Relaxed structures from a DFT study of the coincidence interface of Al3Sc(111) with Ru(0001)

They can include metastable forms and reference structures, such as a clean host or a free molecule. Learned potentials proposed many of the starting structures, and made any amorphous part.

A periodic cell (Al54Ru52Sc18), relaxed in r2SCAN with the first 25 atoms held:
124
Lattice="8.6688 5.0049 0 -8.6688 5.0049 0 0 0 22.5399" pbc="T T T"
Al 3.461 2.65 0.981
Al -2.258 2.723 0.973
Al 0.632 2.825 0.981
Al 4.818 5.204 0.973
Al -6.774 5.293 0.981
Al 3.428 7.846 0.973
Al -0.73 5.262 1.116
Al -2.416 7.616 1.116
Al 0.466 7.9 1.116
Sc -3.724 5.145 1.172
Sc 7.648 5.263 1.172
Sc 2.064 5.365 1.172
Ru -1.45 5.388 21.35
Ru 0.716 7.213 21.35
Ru -1.947 8.177 21.35
Ru -0.723 2.644 21.405
Ru -3.371 3.463 21.409
Ru 3.981 3.914 21.405
Ru -5.94 4.21 21.405
Ru 1.167 4.574 21.445
Ru 6.015 5.798 21.409
Ru -3.961 6.318 21.445
Ru 3.344 6.512 21.409
Ru 0.113 9.886 21.445
Ru 1.996 1.921 21.482
Al 0.554 1.093 3.456
Al -3.777 3.566 3.485
Sc -0.881 3.57 3.473
Al 2 3.584 3.456
Sc 4.863 3.588 3.473
Al -5.235 6.091 3.456
Al -2.316 6.082 3.493
Al 0.549 6.116 3.493
Al 3.458 6.109 3.485
Al 6.307 6.098 3.485
Al -0.913 8.58 3.493
Sc 2.006 8.614 3.473
Al -0.893 1.925 5.845
Sc 1.996 1.921 5.825
Al -5.232 4.422 5.845
Al 0.551 4.422 5.841
Al 3.444 4.421 5.845
Al -3.785 6.926 5.841
Sc -0.894 6.926 5.841
Sc 4.886 6.926 5.84
Al 0.552 9.429 5.841
Al -2.329 4.418 5.853
Al 6.321 4.418 5.853
Al 1.996 6.937 5.853
Al -2.341 2.76 8.211
Al 0.549 2.76 8.207
Al 3.446 2.755 8.207
Al -0.897 5.249 8.199
Al -6.676 5.253 8.207
Sc -3.789 5.256 8.217
Sc 2 5.253 8.217
Al 4.891 5.257 8.211
Sc 7.777 5.264 8.217
Al -2.344 7.767 8.199
Al 0.56 7.761 8.199
Al 3.438 7.755 8.211
Al 0.529 1.104 10.579
Al -3.82 3.587 10.581
Sc -0.915 3.627 10.575
Al 2.022 3.6 10.579
Sc 4.929 3.589 10.575
Al -5.232 6.064 10.579
Al -2.368 6.089 10.56
Al 0.568 6.068 10.56
Al 3.461 6.061 10.581
Al 6.347 6.125 10.581
Al -0.881 8.621 10.56
Sc 1.975 8.557 10.575
Sc -0.894 6.926 12.85
Sc 1.996 1.921 12.886
Sc 4.886 6.926 12.923
Al -0.871 2.201 13.047
Al -5.482 4.302 13.047
Al 3.673 4.264 13.047
Al 6.562 4.538 13.008
Al -2.554 4.567 13.008
Al 1.979 6.668 13.008
Al 0.564 4.419 13.055
Al -3.794 6.917 13.055
Al 0.549 9.442 13.055
Ru 3.533 2.367 15.149
Ru 0.841 3.029 15.149
Ru -7.055 5.372 15.149
Ru 0.237 5.818 15.132
Ru -2.418 6.501 15.132
Ru -0.499 8.459 15.132
Ru -1.167 1.047 15.156
Ru -1.769 3.765 15.191
Ru 5.476 4.259 15.191
Ru -4.335 4.624 15.156
Ru 2.82 5.097 15.156
Ru 2.281 7.748 15.191
Ru 4.886 6.926 15.372
Ru 1.298 4.588 17.247
Ru -8.634 4.988 17.247
Ru -1.33 5.372 17.23
Ru -4.014 6.197 17.247
Ru 0.67 7.325 17.23
Ru -2.022 8.08 17.23
Ru 1.996 1.921 17.264
Ru -0.66 2.641 17.26
Ru -3.317 3.486 17.305
Ru 3.948 3.861 17.26
Ru -5.969 4.266 17.26
Ru 6.008 5.739 17.305
Ru 3.297 6.547 17.305
Ru -1.07 1.109 19.339
Ru 3.534 2.329 19.34
Ru 0.874 3.049 19.34
Ru -1.773 3.832 19.335
Ru 5.535 4.229 19.335
Ru -4.436 4.677 19.339
Ru 2.826 4.982 19.339
Ru -7.088 5.39 19.34
Ru 0.195 5.753 19.287
Ru -2.454 6.57 19.287
Ru 4.886 6.926 19.334
Ru 2.225 7.712 19.335
Ru -0.422 8.455 19.287

A slab (Al54Ru52Sc18), relaxed in r2SCAN with the first 25 atoms held:
124
Lattice="8.6688 5.0049 0 -8.6688 5.0049 0 0 0 33.4634" pbc="T T F"
Ru -1.451 5.388 12.717
Ru 0.715 7.212 12.717
Ru -1.948 8.176 12.717
Ru 1.995 1.92 12.849
Ru -0.724 2.643 12.773
Ru -3.372 3.462 12.777
Ru 3.98 3.913 12.773
Ru -5.941 4.21 12.773
Ru 1.166 4.573 12.813
Ru 6.014 5.797 12.777
Ru -3.962 6.317 12.813
Ru 3.343 6.512 12.777
Ru 0.112 9.886 12.813
Al 3.46 2.649 14.889
Al -2.259 2.723 14.881
Al 0.631 2.825 14.889
Al 4.817 5.203 14.881
Al -6.775 5.292 14.889
Al 3.427 7.845 14.881
Al -0.731 5.261 15.024
Al -2.418 7.616 15.024
Al 0.465 7.899 15.024
Sc -3.725 5.144 15.08
Sc 7.647 5.262 15.08
Sc 2.063 5.365 15.08
Ru -1.113 1.15 6.591
Ru 3.547 2.313 6.589
Ru 0.878 3.068 6.589
Ru -1.788 3.84 6.592
Ru 5.548 4.236 6.592
Ru -4.453 4.619 6.591
Ru 2.881 4.997 6.591
Ru -7.11 5.385 6.589
Ru 0.208 5.767 6.587
Ru -2.449 6.55 6.587
Ru 4.884 6.925 6.592
Ru 2.224 7.695 6.592
Ru -0.443 8.459 6.587
Ru 1.995 1.92 8.6
Ru -0.673 2.678 8.604
Ru -3.347 3.466 8.609
Ru 3.985 3.853 8.604
Ru -5.996 4.236 8.604
Ru 1.317 4.601 8.601
Ru -8.657 4.998 8.601
Ru -1.355 5.381 8.594
Ru 6.005 5.774 8.609
Ru -4.014 6.172 8.601
Ru 3.327 6.531 8.609
Ru 0.673 7.299 8.594
Ru -2.002 8.096 8.594
Ru -1.085 1.123 10.701
Ru 3.533 2.324 10.705
Ru 0.876 3.051 10.705
Ru -1.797 3.834 10.696
Ru 5.548 4.248 10.696
Ru -4.443 4.657 10.701
Ru 2.844 4.986 10.701
Ru -7.093 5.391 10.705
Ru 0.193 5.746 10.668
Ru -2.46 6.573 10.668
Ru 4.884 6.925 10.682
Ru 2.234 7.689 10.696
Ru -0.417 8.457 10.668
Al 0.553 1.093 17.373
Al -3.777 3.567 17.397
Sc -0.88 3.569 17.384
Al 1.999 3.583 17.373
Sc 4.86 3.586 17.384
Al -5.237 6.09 17.373
Al -2.318 6.081 17.407
Al 0.548 6.115 17.407
Al 3.455 6.109 17.397
Al 6.306 6.096 17.397
Al -0.915 8.58 17.407
Sc 2.004 8.616 17.384
Sc 1.995 1.92 19.74
Sc 4.884 6.925 19.747
Al -0.894 1.923 19.762
Al -5.232 4.422 19.762
Al -2.329 4.416 19.771
Al 0.551 4.423 19.759
Al 3.442 4.421 19.762
Al 6.318 4.417 19.771
Al -3.785 6.924 19.759
Sc -0.895 6.925 19.756
Al 1.995 6.938 19.771
Al 0.549 9.429 19.759
Al -2.338 2.754 22.129
Al 0.55 2.755 22.125
Al 3.44 2.754 22.125
Al -6.674 5.257 22.125
Sc -3.785 5.257 22.135
Al -0.894 5.256 22.13
Sc 1.995 5.257 22.135
Al 4.884 5.256 22.129
Sc 7.774 5.258 22.135
Al -2.341 7.76 22.13
Al 0.551 7.76 22.13
Al 3.439 7.761 22.129
Al 0.524 1.071 24.533
Al -3.783 3.619 24.534
Sc -0.894 3.587 24.466
Al 1.994 3.619 24.533
Sc 4.883 3.589 24.466
Al -5.203 6.077 24.533
Al -2.366 6.075 24.533
Al 0.577 6.076 24.533
Al 3.413 6.077 24.534
Al 6.355 6.075 24.534
Al -0.895 8.625 24.533
Sc 1.996 8.595 24.466
Sc 1.995 1.92 26.82
Sc -0.895 6.925 26.818
Sc 4.884 6.925 26.818
Al -0.894 1.891 26.989
Al -5.204 4.438 26.989
Al -2.362 4.436 26.993
Al 0.574 4.436 26.99
Al 3.414 4.437 26.989
Al 6.352 4.436 26.993
Al -3.785 6.898 26.99
Al 1.995 6.899 26.993
Al 0.526 9.442 26.99

A slab (Al54Ru52Sc18), relaxed in r2SCAN with the first 25 atoms held:
124
Lattice="8.6688 5.0049 0 -8.6688 5.0049 0 0 0 33.2717" pbc="T T F"
Ru -1.45 5.388 15.001
Ru 0.716 7.213 15.001
Ru -1.947 8.176 15.001
Ru 1.996 1.921 15.133
Ru -0.723 2.644 15.056
Ru -3.371 3.463 15.06
Ru 3.981 3.914 15.056
Ru -5.94 4.21 15.056
Ru 1.167 4.574 15.096
Ru 6.015 5.798 15.06
Ru -3.961 6.318 15.096
Ru 3.344 6.512 15.06
Ru 0.113 9.886 15.096
Al 3.461 2.65 17.172
Al -2.258 2.723 17.164
Al 0.632 2.825 17.172
Al 4.818 5.204 17.164
Al -6.774 5.293 17.172
Al 3.428 7.845 17.164
Al -0.73 5.262 17.307
Al -2.417 7.616 17.307
Al 0.465 7.9 17.307
Sc -3.724 5.145 17.363
Sc 7.648 5.263 17.363
Sc 2.064 5.365 17.363
Sc -3.279 1.915 6.422
Sc -0.628 6.718 6.529
Al 2.49 6.647 6.596
Sc 2.181 1.809 6.694
Al -5.302 4.046 6.697
Al 3.932 4.417 6.702
Al 6.923 4.454 6.725
Al -3.487 7.242 6.675
Al 0.844 9.12 6.736
Al -0.678 2.752 6.808
Al 1.209 4.504 6.781
Al -2.758 4.744 6.785
Ru -1.139 1.127 8.727
Ru 3.614 2.35 8.776
Ru 0.882 3.042 8.826
Ru 5.524 4.257 8.79
Ru -7.064 5.341 8.8
Ru 0.22 5.749 8.819
Ru -2.418 6.494 8.811
Ru 4.823 6.921 8.844
Ru 2.176 7.736 8.829
Ru -0.471 8.458 8.808
Ru -1.794 3.808 8.868
Ru -4.379 4.65 8.881
Ru 2.826 5.037 8.86
Ru 2.011 1.914 10.914
Ru -0.667 2.65 10.92
Ru -3.349 3.437 10.939
Ru 3.981 3.856 10.925
Ru -5.988 4.243 10.934
Ru 1.299 4.586 10.937
Ru -8.649 5.012 10.884
Ru -1.335 5.372 10.914
Ru 6.002 5.783 10.897
Ru -4.012 6.208 10.918
Ru 3.314 6.545 10.943
Ru 0.656 7.293 10.912
Ru -2.017 8.097 10.891
Ru -0.422 8.463 12.941
Ru -1.087 1.115 12.979
Ru 3.535 2.33 12.994
Ru 0.875 3.04 12.994
Ru -1.791 3.824 12.983
Ru 5.551 4.255 12.974
Ru -4.438 4.667 12.989
Ru 2.84 4.984 12.99
Ru -7.095 5.392 12.987
Ru 0.189 5.749 12.96
Ru -2.454 6.58 12.95
Ru 4.884 6.914 12.978
Ru 2.226 7.693 12.982
Al 0.553 1.093 19.648
Al 2.001 3.584 19.648
Al -5.235 6.09 19.647
Al -3.777 3.568 19.679
Sc -0.88 3.569 19.656
Sc 4.862 3.588 19.655
Al -2.317 6.082 19.686
Al 0.549 6.116 19.686
Al 3.456 6.108 19.679
Al 6.309 6.098 19.679
Al -0.913 8.58 19.687
Sc 2.007 8.615 19.655
Al -0.893 1.926 22.035
Sc 1.996 1.921 22.018
Al -5.233 4.421 22.035
Al -2.325 4.416 22.047
Al 0.55 4.422 22.033
Al 3.445 4.42 22.035
Al 6.317 4.415 22.047
Al -3.784 6.927 22.034
Sc -0.894 6.926 22.04
Al 1.996 6.941 22.047
Sc 4.886 6.926 22.033
Al 0.552 9.428 22.033
Al -2.36 2.742 24.437
Al 0.574 2.741 24.432
Al 3.418 2.742 24.432
Al -6.673 5.284 24.432
Sc -3.784 5.257 24.374
Al -0.894 5.283 24.438
Sc 1.996 5.257 24.374
Al 4.885 5.283 24.437
Sc 7.775 5.257 24.374
Al -2.316 7.747 24.439
Al 0.529 7.747 24.439
Al 3.463 7.747 24.437
Sc -0.893 3.588 26.725
Sc 4.885 3.588 26.725
Sc 1.996 8.595 26.725
Al 0.576 1.101 26.889
Al -3.782 3.561 26.89
Al 1.997 3.56 26.889
Al -5.253 6.105 26.89
Al -2.314 6.104 26.891
Al 0.528 6.106 26.891
Al 3.465 6.106 26.891
Al 6.305 6.105 26.89
Al -0.894 8.567 26.891
